Relaxed structures from a DFT study of the reaction Si-CH3 + HCl → Si-Cl + CH4 of one molecule with one Si-CH3 bond in hydrogenated amorphous silicon carbonitride (SiCN:H) with 39% H (modelled as Si36N22C28H54)

They can include metastable forms, forms that only their symmetry keeps from distorting, and reference structures, such as a clean host or a free molecule. Many lattices were held, and may come from another functional. Learned potentials proposed many of the starting structures, and made any amorphous part.

A cell of the film with the gas or its products, at a minimum along the reaction's path (28 C, 1 Cl, 55 H, 22 N and 36 Si atoms), relaxed in r2SCAN+rVV10:
142
Lattice="11.5256 -0.1591 -0.205 -0.1579 11.5632 0.3042 -0.2046 0.3051 11.4798" pbc="T T T"
H 8.473 4.902 0.241
C 0.518 6.867 0.215
H -0.027 3.527 0.313
C 5.862 3.802 0.295
Si 0.421 8.753 0.326
H 10.514 8.991 0.256
Si 5.95 1.951 0.39
C 5.545 7.562 0.369
H 8.157 1.127 0.531
H 4.844 4.132 0.544
H 1.517 6.57 0.559
H 5.34 6.54 0.722
Si 10.775 5.571 0.805
H 6.541 4.285 1.007
C -0.073 3.993 1.307
N 2.243 2.073 1.551
H 10.652 3.299 1.64
N 5.716 10.341 1.593
N 1.262 9.399 1.73
Si 2.961 9.662 1.717
H 2.567 4.61 1.771
N 5.638 1.456 1.997
Si 5.631 8.619 1.954
H 9.014 6.171 2.053
H 7.882 8.405 2.089
Si 1.539 3.604 2.172
N 10.02 6.213 2.223
H 9.994 9.064 2.221
H 3.621 7.348 2.313
H 5.001 2.159 2.376
N 3.364 11.146 2.591
H 1.497 6.329 2.665
C 3.908 8.335 2.723
Si 2.5 0.87 2.823
H 7.587 5.347 2.834
N 7.124 8.342 2.771
Si 5.099 11.399 2.767
H 0.043 0.491 2.86
H 4.676 4.806 3.089
C 10.487 8.921 3.19
H 6.725 2.748 3.297
Si 0.655 9.724 3.338
H 8.31 0.947 3.43
H 9.071 3.496 3.669
Si 10.297 7.121 3.664
C 0.747 11.596 3.674
H 9.94 9.549 3.888
N 3.351 1.744 4.107
C 1.241 3.934 4.108
Si 1.513 5.827 4.061
C 6.277 2.871 4.282
Si 7.923 5.513 4.276
H 0.741 0.188 4.447
Si 5.277 4.427 4.399
Si 7.626 8.543 4.405
Si 7.654 0.134 4.492
Si 3.152 8.205 4.464
N 1.496 8.763 4.521
C 5.673 11.314 4.491
Si 5.035 1.444 4.649
C 9.067 3.965 4.671
C 8.751 7.106 4.684
N 2.897 6.486 4.871
N 8.229 10.135 4.893
Si 11.016 4.394 4.988
N 6.349 5.642 5.013
C 0.009 6.416 4.983
Si 2.571 2.988 5.168
N 6.226 8.388 5.357
H 9.069 10.13 5.465
Si 7.686 2.882 5.56
C 4.041 4.069 5.709
H 9.079 6.997 5.725
Si 5.434 9.882 5.734
Si 0.738 7.952 5.905
C 3.769 9.212 5.924
N 7.788 1.137 5.968
H 3.005 9.982 5.997
Si 6.054 6.888 6.177
H 9.959 8.737 6.164
H 11.351 3.866 6.328
Si 3.378 5.631 6.34
H 2.361 11.408 6.312
C 4.893 1.396 6.431
H 11.259 9.95 6.35
C 10.978 8.899 6.504
H 1.004 1.935 6.913
C 2.054 2.259 6.901
Si 3.193 0.754 6.96
Si 5.066 3.168 6.994
N 4.544 6.717 6.995
Si 6.465 0.702 7.07
C 6.905 3.649 7.091
H 7.045 4.728 7.117
H 7.126 6.821 7.216
N 1.883 7.795 7.265
Si 3.601 8.129 7.418
C 6.085 10.451 7.378
N 2.334 5.044 7.61
H 10.977 8.725 7.582
H 6.98 9.873 7.644
Cl 10.176 5.824 7.925
H 7.306 3.249 8.023
H 1.363 7.63 8.125
H 1.888 5.726 8.209
Si 2.558 3.459 8.306
N 4.252 3.101 8.527
H 9.158 6.36 8.498
N 6.352 1.315 8.706
Si 4.929 10.297 8.819
H 8.983 11.13 8.863
C 3.467 11.555 8.896
N 4.168 8.721 8.959
Si 4.649 1.539 9.184
H 9.584 1.13 9.27
C 9.054 0.188 9.458
H 1 8.901 9.473
H -0.128 10.242 9.632
Si 7.282 0.509 9.914
C 1.999 3.437 10.136
C 0.747 9.765 10.093
H 0.902 3.433 10.216
Si 2.211 10.92 10.247
H 9.299 4.964 10.32
C 6.022 10.578 10.321
H 2.326 4.436 10.477
H 0.291 6.914 10.623
H 9.404 11.223 10.58
H 8.739 6.602 10.745
H 2.915 7.272 10.697
Si 3.914 8.373 10.679
H 6.481 9.67 10.713
N 1.654 0.693 10.762
H 5.887 4.464 10.765
H 0.65 0.673 10.903
C 4.378 1.394 10.99
C 9.095 5.644 11.15
N 7.223 1.537 11.31
Si 2.548 2.033 11.342
H 6.31 7.797 11.339
C 3.299 9.976 11.421
Si 4.765 11.09 11.568

A cell of the film with the gas or its products, at a minimum along the reaction's path (28 C, 1 Cl, 55 H, 22 N and 36 Si atoms), relaxed in r2SCAN+rVV10:
142
Lattice="11.5256 -0.1591 -0.205 -0.1579 11.5632 0.3042 -0.2046 0.3051 11.4798" pbc="T T T"
H 0.127 3.524 0.328
C 5.93 3.761 0.336
C 0.796 6.885 0.291
Si 0.538 8.756 0.343
H 10.608 8.882 0.268
Si 6.037 1.923 0.422
C 5.611 7.578 0.405
H 8.296 1.202 0.491
H 5.444 6.539 0.727
H 1.787 6.669 0.703
H 6.791 4.267 0.789
Si 11.061 5.591 0.849
H 5.023 4.105 0.852
C 0.074 3.985 1.32
N 2.339 2.051 1.58
H 10.761 3.336 1.634
N 5.78 10.325 1.615
Si 3.036 9.657 1.738
N 1.334 9.425 1.755
H 2.689 4.587 1.856
N 5.702 1.431 2.022
H 9.176 6.008 2.013
Si 5.69 8.608 1.983
H 7.94 8.294 2.064
Si 1.655 3.575 2.222
N 10.168 6.186 2.19
H 10.079 9.036 2.206
H 3.689 7.335 2.336
H 5.053 2.132 2.38
N 3.436 11.129 2.624
H 1.537 6.284 2.701
C 3.964 8.325 2.749
H 7.712 5.338 2.781
N 7.198 8.317 2.765
Si 5.168 11.38 2.79
H 0.112 0.488 2.894
Si 2.574 0.85 2.856
H 4.689 4.73 3.08
C 10.559 8.898 3.181
H 6.785 2.72 3.292
H 8.376 0.937 3.428
Si 0.72 9.721 3.364
H 9.151 3.474 3.661
Si 10.379 7.098 3.655
C 0.813 11.589 3.71
H 9.99 9.517 3.871
N 3.421 1.725 4.138
Si 1.575 5.795 4.101
C 1.311 3.906 4.154
Si 7.985 5.496 4.238
C 6.345 2.85 4.279
Si 5.33 4.394 4.38
Si 7.708 8.536 4.389
Si 7.729 0.121 4.492
H 0.809 0.183 4.483
Si 3.208 8.198 4.486
C 5.749 11.301 4.507
N 1.546 8.753 4.555
Si 5.11 1.426 4.663
C 9.131 3.949 4.659
C 8.824 7.082 4.661
N 6.396 5.636 4.931
N 2.957 6.474 4.888
N 8.311 10.125 4.886
Si 11.065 4.379 5.023
C 0.068 6.394 5.007
Si 2.647 2.969 5.205
N 6.295 8.392 5.322
H 9.16 10.137 5.445
Si 7.757 2.863 5.548
C 4.12 4.054 5.721
H 9.156 6.972 5.701
Si 5.509 9.872 5.739
Si 0.808 7.915 5.937
C 3.841 9.209 5.934
N 7.868 1.123 5.966
H 3.08 9.981 6.015
Si 6.131 6.878 6.112
H 10.069 8.81 6.083
Si 3.466 5.62 6.35
H 2.431 11.4 6.342
C 4.976 1.381 6.446
H -0.163 4.044 6.594
C 11.017 8.756 6.607
C 2.14 2.248 6.938
Si 3.277 0.742 6.984
H 1.089 1.928 6.958
Si 5.152 3.154 7
H 7.107 4.724 7.047
N 4.636 6.72 6.966
H -0.135 9.926 7.014
Si 6.551 0.687 7.078
C 6.984 3.644 7.067
H 7.251 6.782 7.067
N 1.971 7.772 7.283
Si 3.69 8.121 7.422
C 6.168 10.434 7.385
N 2.44 5.036 7.636
H 10.798 8.287 7.576
H 7.062 9.852 7.65
H 7.4 3.284 8.009
H 1.968 5.717 8.214
H 1.465 7.649 8.158
Si 2.658 3.452 8.335
N 4.352 3.092 8.542
N 6.448 1.304 8.713
Si 5.014 10.284 8.829
H 9.064 11.095 8.896
C 3.558 11.546 8.914
H 7.342 5.531 8.98
N 4.246 8.713 8.967
H 5.7 6.193 9.149
Si 4.745 1.529 9.199
H 9.682 1.089 9.31
H 7.114 7.27 9.26
C 9.137 0.155 9.49
C 6.733 6.273 9.491
H 1.049 8.916 9.472
H -0.062 10.262 9.663
Si 7.365 0.494 9.931
C 0.819 9.778 10.104
C 2.111 3.438 10.167
H 1.015 3.455 10.248
C 6.101 10.565 10.335
Si 2.295 10.918 10.259
H 2.46 4.43 10.508
H 6.798 6.098 10.556
H 9.469 11.18 10.616
H 0.632 6.875 10.718
H 3.03 7.24 10.684
Si 3.999 8.364 10.69
H 6.573 9.659 10.718
N 1.742 0.694 10.773
H 5.65 4.372 10.77
Cl 9.421 5.725 10.829
H 0.736 0.684 10.904
C 4.468 1.376 11.006
N 7.303 1.514 11.33
Si 2.646 2.022 11.365
H 6.387 7.872 11.403
C 3.368 9.964 11.437
Si 4.844 11.07 11.584

A cell of the film after the reaction, with the volatile product taken out (27 C, 1 Cl, 51 H, 22 N and 36 Si atoms), relaxed in r2SCAN+rVV10:
137
Lattice="11.5256 -0.1591 -0.205 -0.1579 11.5632 0.3042 -0.2046 0.3051 11.4798" pbc="T T T"
H 0.087 3.535 0.305
C 6.042 3.782 0.289
C 0.682 6.884 0.254
Si 0.518 8.768 0.338
H 10.602 8.958 0.267
Si 6.064 1.933 0.402
C 5.62 7.544 0.383
H 8.274 1.103 0.527
H 5.078 4.17 0.645
H 1.676 6.618 0.631
H 5.407 6.523 0.735
Si 10.957 5.592 0.834
H 6.834 4.242 0.893
C 0.024 3.994 1.299
N 2.321 2.062 1.572
H 10.726 3.318 1.611
N 5.794 10.322 1.611
N 1.344 9.409 1.749
Si 3.045 9.659 1.733
H 2.652 4.6 1.819
N 5.732 1.443 2.007
Si 5.706 8.598 1.966
H 9.126 6.005 2.069
H 7.95 8.267 2.096
Si 1.624 3.587 2.2
N 10.122 6.186 2.209
H 10.085 9.032 2.206
H 3.687 7.339 2.325
H 5.094 2.148 2.379
N 3.447 11.141 2.606
H 1.546 6.301 2.693
C 3.978 8.324 2.739
Si 2.579 0.857 2.844
H 7.683 5.339 2.838
N 7.195 8.305 2.783
Si 5.183 11.389 2.779
H 0.12 0.482 2.891
H 4.744 4.785 3.098
C 10.564 8.898 3.181
H 6.802 2.735 3.307
H 8.384 0.94 3.437
Si 0.729 9.715 3.357
H 9.15 3.484 3.681
Si 10.375 7.101 3.665
C 0.825 11.584 3.701
H 9.995 9.522 3.868
N 3.428 1.732 4.127
C 1.309 3.913 4.139
Si 1.581 5.803 4.092
C 6.353 2.858 4.292
Si 7.995 5.499 4.287
Si 5.351 4.411 4.407
Si 7.702 8.528 4.41
Si 7.73 0.124 4.497
H 0.824 0.174 4.476
Si 3.222 8.193 4.48
N 1.561 8.75 4.546
C 5.75 11.303 4.503
Si 5.114 1.431 4.662
C 9.141 3.952 4.683
C 8.832 7.09 4.688
N 2.964 6.473 4.888
N 8.307 10.125 4.888
Si 11.077 4.383 5.026
N 6.421 5.631 5.012
C 0.075 6.398 5.005
Si 2.65 2.971 5.192
N 6.307 8.378 5.368
H 9.139 10.129 5.472
Si 7.762 2.868 5.57
C 4.121 4.056 5.723
H 9.168 6.994 5.729
Si 5.513 9.869 5.745
Si 0.818 7.92 5.928
C 3.848 9.199 5.936
N 7.869 1.123 5.975
H 3.084 9.97 6.013
H 10.093 8.841 6.051
Si 6.139 6.875 6.188
H 2.444 11.396 6.334
C 4.977 1.384 6.445
Si 3.461 5.617 6.355
H -0.14 4.048 6.593
C 11.035 8.781 6.585
H 1.088 1.922 6.94
C 2.138 2.244 6.925
Si 3.279 0.741 6.979
Si 5.15 3.156 7.006
N 4.627 6.706 7.001
H -0.106 9.95 6.982
Si 6.549 0.688 7.081
C 6.988 3.638 7.1
H 7.126 4.717 7.13
H 7.216 6.796 7.212
N 1.969 7.772 7.283
Si 3.687 8.116 7.43
C 6.167 10.437 7.388
N 2.421 5.028 7.626
H 10.804 8.327 7.557
H 7.06 9.856 7.654
H 7.388 3.24 8.034
H 1.961 5.711 8.213
H 1.456 7.646 8.153
Si 2.648 3.446 8.326
N 4.341 3.088 8.541
N 6.442 1.297 8.719
Si 5.013 10.283 8.83
H 9.061 11.089 8.861
C 3.557 11.545 8.913
N 4.247 8.71 8.969
Si 4.742 1.528 9.2
H 9.674 1.088 9.265
C 9.14 0.149 9.455
H 1.069 8.909 9.478
H -0.048 10.254 9.647
Si 7.372 0.479 9.921
C 0.828 9.773 10.101
H 1.001 3.435 10.241
C 2.098 3.432 10.158
C 6.104 10.556 10.332
Si 2.301 10.917 10.26
H 2.435 4.429 10.496
H 9.488 11.181 10.575
H 5.969 4.412 10.731
H 0.481 6.9 10.671
H 3.001 7.26 10.697
Si 3.998 8.362 10.69
H 6.563 9.646 10.72
N 1.748 0.69 10.778
H 0.742 0.681 10.905
Cl 9.216 5.731 10.889
C 4.474 1.387 11.007
N 7.321 1.489 11.325
Si 2.645 2.026 11.362
H 6.389 7.768 11.36
C 3.381 9.966 11.435
Si 4.854 11.075 11.582

A cell of the film after the reaction, with the volatile product taken out (27 C, 1 Cl, 51 H, 22 N and 36 Si atoms), relaxed in r2SCAN+rVV10:
137
Lattice="11.5256 -0.1591 -0.205 -0.1579 11.5632 0.3042 -0.2046 0.3051 11.4798" pbc="T T T"
H 0.018 3.465 0.315
C 5.966 3.71 0.293
C 0.618 6.81 0.266
Si 0.454 8.694 0.35
H 10.538 8.884 0.278
Si 5.995 1.861 0.413
C 5.559 7.474 0.394
H 8.204 1.031 0.542
H 1.612 6.544 0.645
H 5.006 4.094 0.664
H 5.351 6.451 0.745
Si 10.891 5.52 0.847
H 6.766 4.176 0.879
C -0.044 3.921 1.31
N 2.255 1.988 1.583
H 10.657 3.245 1.622
N 5.729 10.251 1.622
Si 2.98 9.585 1.744
H 2.584 4.528 1.826
N 1.279 9.336 1.761
N 5.664 1.372 2.019
Si 5.642 8.527 1.979
H 9.057 5.965 2.067
H 7.889 8.23 2.107
Si 1.557 3.514 2.21
N 10.056 6.116 2.223
H 10.022 8.96 2.217
H 3.624 7.266 2.337
H 5.022 2.075 2.389
N 3.381 11.068 2.618
H 1.483 6.23 2.704
H 7.617 5.268 2.849
N 7.133 8.239 2.795
C 3.914 8.251 2.751
Si 5.117 11.318 2.79
H 0.055 0.408 2.9
Si 2.513 0.784 2.856
H 4.68 4.713 3.111
C 10.499 8.827 3.195
H 6.737 2.663 3.318
H 8.319 0.868 3.448
Si 0.665 9.643 3.369
H 9.086 3.413 3.692
Si 10.31 7.031 3.679
C 0.759 11.511 3.713
H 9.93 9.454 3.878
N 3.363 1.659 4.138
C 1.244 3.841 4.15
Si 1.516 5.731 4.103
C 6.289 2.786 4.303
Si 7.931 5.428 4.298
Si 5.287 4.34 4.419
Si 7.638 8.458 4.423
Si 7.665 0.053 4.509
Si 3.159 8.121 4.492
C 5.686 11.231 4.514
N 1.497 8.678 4.557
Si 5.05 1.359 4.674
C 9.076 3.881 4.695
C 8.767 7.019 4.702
H 0.598 11.666 4.791
N 2.9 6.401 4.901
N 8.242 10.054 4.901
Si 11.012 4.311 5.037
N 6.357 5.559 5.025
C 0.01 6.326 5.016
Si 2.586 2.899 5.203
N 6.242 8.306 5.379
H 9.073 10.058 5.487
Si 7.697 2.797 5.582
C 4.056 3.984 5.734
H 9.101 6.922 5.743
Si 5.449 9.797 5.757
Si 0.755 7.848 5.94
C 3.783 9.127 5.948
N 7.803 1.052 5.987
H 3.019 9.897 6.025
H 10.034 8.776 6.054
Si 6.075 6.803 6.199
H 2.38 11.323 6.344
H 11.321 3.818 6.399
Si 3.397 5.545 6.367
C 4.912 1.312 6.456
C 10.972 8.712 6.593
C 2.073 2.172 6.935
Si 3.214 0.669 6.99
H 1.023 1.849 6.95
Si 5.085 3.084 7.018
N 4.562 6.634 7.013
H -0.166 9.879 6.993
Si 6.484 0.616 7.093
C 6.922 3.566 7.112
H 7.061 4.645 7.144
H 7.151 6.726 7.224
N 1.905 7.7 7.295
Si 3.623 8.043 7.442
C 6.102 10.365 7.4
N 2.356 4.956 7.638
H 10.733 8.258 7.564
H 6.996 9.784 7.665
H 7.323 3.166 8.045
H 1.897 5.639 8.226
H 1.392 7.573 8.165
Si 2.582 3.374 8.337
N 4.275 3.015 8.553
N 6.376 1.225 8.731
Si 4.949 10.211 8.842
H 9 11.031 8.869
C 3.491 11.472 8.924
N 4.183 8.638 8.981
Si 4.675 1.455 9.211
H 9.612 1.02 9.296
H 1.004 8.834 9.489
H -0.113 10.179 9.659
C 8.918 11.643 9.774
Si 7.307 0.408 9.934
C 0.764 9.699 10.113
H 0.933 3.357 10.249
C 2.029 3.357 10.169
C 6.039 10.485 10.344
Si 2.236 10.843 10.271
H 2.362 4.355 10.508
H 9.418 11.099 10.586
H 5.871 4.333 10.73
H 0.417 6.825 10.683
H 2.939 7.186 10.711
Si 3.935 8.289 10.702
H 6.498 9.574 10.731
N 1.682 0.615 10.789
H 0.675 0.608 10.913
Cl 9.147 5.667 10.905
C 4.407 1.313 11.019
N 7.253 1.419 11.337
Si 2.578 1.952 11.373
H 6.328 7.704 11.372
C 3.316 9.892 11.447
Si 4.788 11.003 11.594

A cell of the film with the gas or its products, at a minimum along the reaction's path (28 C, 1 Cl, 55 H, 22 N and 36 Si atoms), relaxed in r2SCAN+rVV10:
142
Lattice="11.2074 -0.1609 0 -0.1613 11.5685 -0.4409 -0.002 -0.445 11.0987" pbc="T T T"
C 5.504 8.353 -0.264
C 0.958 7.975 -0.204
Si 3.67 2.151 -0.016
N 8.09 6.851 0.131
H 0.052 8.526 0.09
N 3.273 3.84 0.236
N 6.506 10.934 0.197
C 5.553 2.387 0.345
Si 4.603 6.872 0.408
Si 7.402 5.335 0.601
N 5.65 5.474 0.71
H 1.481 7.633 0.684
H 10.039 10.621 0.706
H 6.339 0.302 0.823
N 9.031 10.528 0.808
Si 2.833 11.029 0.848
H 8.51 7.372 0.897
Si 5.774 9.646 1
Si 4.818 3.998 1.077
H 5.791 1.799 1.237
N 3.142 1.197 1.334
H 0.602 11.182 1.427
H 2.973 8.109 1.747
N 4.28 10.248 1.667
C 3.635 7.264 1.932
H 0.24 2.123 2.006
N 7.033 9.1 2.049
C 1.409 10.7 1.984
Cl 8.319 1.844 2.066
H 1.162 9.635 2.094
H 8.118 3.111 2.177
H 3.024 6.387 2.173
C 8.012 5.13 2.378
Si 8.535 9.874 2.371
H 9.065 4.843 2.501
H 0.581 4.689 2.559
H 6.833 8.294 2.637
H 10.441 11.209 2.595
H 9.519 8.801 2.696
C 4.213 3.634 2.781
H 7.911 6.133 2.82
H 4.241 7.518 2.799
Si 3.451 1.927 2.943
H 3.48 4.414 3.021
H 7.38 4.5 3.02
H 5.737 1.272 3.324
Si 4.463 10.744 3.338
Si 0.416 2.51 3.431
N 0.418 4.235 3.452
H 4.981 3.673 3.555
H 1.289 7.198 3.734
C 4.786 0.983 3.793
H 5.771 7.47 3.85
N 8.485 10.857 3.918
C 1.982 1.737 4.114
Si 1.745 -0.185 4.17
H 3.883 6.115 4.151
H 9.448 2.214 4.289
N 5.814 10.101 4.299
N 2.979 10.527 4.255
Si 10.223 0.005 4.4
N 10.334 1.743 4.464
H 7.173 1.93 4.692
C 1.342 6.82 4.765
N 0.231 11.109 4.839
H 5.177 4.7 4.94
Si 0.543 5.121 4.931
Si 5.729 8.477 4.949
H 9.411 5.749 5.004
Si 7.121 11.099 5.018
Si 3.16 6.794 5.225
H 8.182 8.216 5.3
H 0.779 7.535 5.38
Si 5.003 1.296 5.613
C 6.864 1.383 5.592
C 10.056 5.169 5.676
H 9.591 4.189 5.831
C 4.032 8.389 5.774
Si 2.222 2.54 5.859
C 7.314 7.969 5.928
Si 3.406 10.188 5.888
N 1.555 4.159 5.96
H 7.257 6.876 6.026
H 7.322 4.599 6.086
C 4.035 2.664 6.448
Si 4.89 4.393 6.361
H 9.544 1.963 6.616
H 10.077 5.683 6.644
N 4.681 -0.071 6.719
C 3.682 5.816 6.842
H 0.182 2.162 6.872
C 6.715 4.172 6.896
C 7.289 10.677 6.906
Si 0.744 -0.127 6.987
C 1.132 1.677 7.133
Si 7.231 2.365 7.136
C 2.065 10.43 7.158
H 1.627 9.44 7.308
Si 2.066 5.026 7.38
Si 4.188 7.519 7.4
H 10.134 9.729 7.43
Si 7.182 8.888 7.549
C 8.978 1.901 7.55
H 1.102 6.139 7.623
C 10.33 10.792 7.637
H 6.969 4.742 7.797
Si 5.853 -0.146 8.016
N 5.664 8.156 8.032
Si 8.834 0.137 8.219
Si 4.446 2.295 8.282
H 9.492 2.495 8.315
C 6.15 1.623 8.476
H 0.69 8.804 8.725
H 10.768 10.799 8.651
Si 1.567 2.274 8.823
N 2.02 3.974 8.773
N 3.256 8.134 8.777
Si 2.95 11.042 8.768
N 4.635 3.875 8.963
C 4.761 10.614 8.979
H 6.895 6.237 9.121
H 9.113 8.566 9.21
C 3.117 1.336 9.346
H 5.551 4.115 9.327
C 8.041 8.815 9.297
Si 4.789 8.807 9.366
H 7.998 4.085 9.504
H 3.266 6.63 9.649
Si 1.82 8.627 9.664
H 0.449 2.079 9.792
Si 3.274 4.34 9.91
C 8.368 0.443 10.048
Si 7.172 7.329 10.088
Si 6.972 1.865 10.165
H 5.15 -0.347 10.299
H 0.623 6.641 10.345
N 2.368 10.182 10.281
N 3.413 5.93 10.381
H 9.274 0.912 10.47
C 7.906 3.534 10.453
Si 8.006 10.367 10.503
H 8.953 3.286 10.698

A cell of the film with the gas or its products, at a minimum along the reaction's path (28 C, 1 Cl, 55 H, 22 N and 36 Si atoms), relaxed in r2SCAN+rVV10:
142
Lattice="11.2074 -0.1609 0 -0.1613 11.5685 -0.4409 -0.002 -0.445 11.0987" pbc="T T T"
C 5.469 8.256 -0.273
C 0.926 7.878 -0.214
Si 3.642 2.044 -0.049
H 0.026 8.437 0.086
N 6.413 10.873 0.143
N 3.242 3.728 0.21
N 8.028 6.708 0.19
C 5.54 2.299 0.302
Si 7.309 5.157 0.406
Si 4.562 6.772 0.383
N 5.607 5.363 0.665
H 1.457 7.542 0.671
H 9.945 10.832 0.66
H 6.204 0.228 0.753
N 8.948 10.666 0.764
Si 2.783 10.928 0.817
H 8.368 7.175 1.027
Si 5.733 9.571 0.97
Si 4.784 3.885 1.053
H 5.838 1.739 1.198
N 3.107 1.094 1.298
H 0.538 11.035 1.384
N 4.226 10.139 1.641
H 2.955 7.996 1.753
H 0.191 2.152 1.945
C 3.605 7.138 1.917
N 7.042 9.074 1.983
C 1.359 10.594 1.953
Cl 7.987 4.182 2.143
H 2.983 6.266 2.146
H 1.142 9.525 2.082
H 10.067 6.774 2.332
Si 8.515 9.922 2.292
H 9.592 8.955 2.529
H 0.181 4.694 2.637
H 6.871 8.282 2.599
H 10.398 11.138 2.562
C 4.187 3.525 2.751
H 4.225 7.367 2.78
Si 3.395 1.832 2.907
H 3.461 4.309 3
H 8.502 6.952 3.172
H 5.664 1.165 3.285
C 9.557 6.704 3.295
Si 4.399 10.636 3.31
Si 0.361 2.477 3.388
H 4.971 3.551 3.508
N 0.402 4.194 3.493
H 9.609 5.686 3.661
Si 1.518 11.3 3.692
C 4.717 0.874 3.76
H 1.186 7.124 3.816
H 5.751 7.372 3.823
N 8.424 10.814 3.878
H 10.014 7.402 3.996
C 1.912 1.658 4.07
H 9.347 2.15 4.142
H 3.773 6.012 4.13
N 2.908 10.428 4.224
N 10.233 1.686 4.345
N 5.763 9.996 4.258
Si 10.161 -0.047 4.355
H 7.102 1.826 4.637
C 1.267 6.744 4.845
N 0.159 11.052 4.805
H 5.075 4.607 4.882
Si 5.688 8.378 4.924
Si 0.486 5.031 5.001
Si 7.063 11.008 4.98
Si 3.097 6.696 5.229
H 8.135 8.154 5.287
H 9.312 4.326 5.448
C 6.796 1.284 5.541
H 0.736 7.461 5.484
Si 4.941 1.192 5.574
Si 2.176 2.44 5.826
C 3.989 8.29 5.753
N 1.556 4.061 5.947
C 10.063 4.954 5.939
C 7.275 7.88 5.913
Si 3.343 10.082 5.855
H 7.234 4.473 5.972
H 9.649 5.964 6.017
H 7.237 6.785 5.986
Si 4.826 4.291 6.302
C 3.981 2.558 6.408
H 9.472 1.871 6.528
N 4.621 -0.18 6.673
H 0.131 2.077 6.85
C 6.652 4.074 6.814
C 3.65 5.719 6.831
C 7.237 10.577 6.874
Si 0.683 -0.215 6.957
H 10.188 4.566 6.956
C 1.081 1.586 7.106
Si 7.171 2.27 7.073
C 2.001 10.331 7.124
H 1.56 9.342 7.28
Si 2.044 4.923 7.373
Si 4.154 7.418 7.381
H 10.072 9.642 7.399
C 8.922 1.806 7.473
Si 7.139 8.788 7.539
H 1.067 6.025 7.613
C 10.271 10.704 7.608
H 6.92 4.688 7.681
Si 5.792 -0.254 7.966
N 5.631 8.044 8.021
Si 8.778 0.057 8.169
Si 4.388 2.193 8.236
H 9.448 2.403 8.226
C 6.084 1.514 8.405
H 10.707 10.709 8.623
H 0.649 8.686 8.699
Si 2.895 10.937 8.733
Si 1.523 2.172 8.799
N 1.979 3.87 8.762
N 3.217 8.031 8.757
N 4.589 3.765 8.93
C 4.706 10.508 8.933
H 6.916 6.159 9.139
H 7.851 3.984 9.228
H 9.077 8.528 9.219
C 3.074 1.231 9.313
H 5.514 4.014 9.26
Si 4.751 8.705 9.346
C 7.999 8.746 9.31
H 3.224 6.525 9.62
Si 1.778 8.521 9.641
H 0.401 1.97 9.763
Si 3.24 4.232 9.891
C 8.299 0.399 9.992
Si 6.906 1.786 10.067
Si 7.156 7.247 10.125
H 5.092 -0.439 10.242
C 7.812 3.473 10.196
N 2.319 10.082 10.249
H 0.582 6.541 10.345
H 9.202 0.858 10.434
H 8.868 3.269 10.434
N 3.379 5.827 10.352
Si 7.923 10.35 10.464
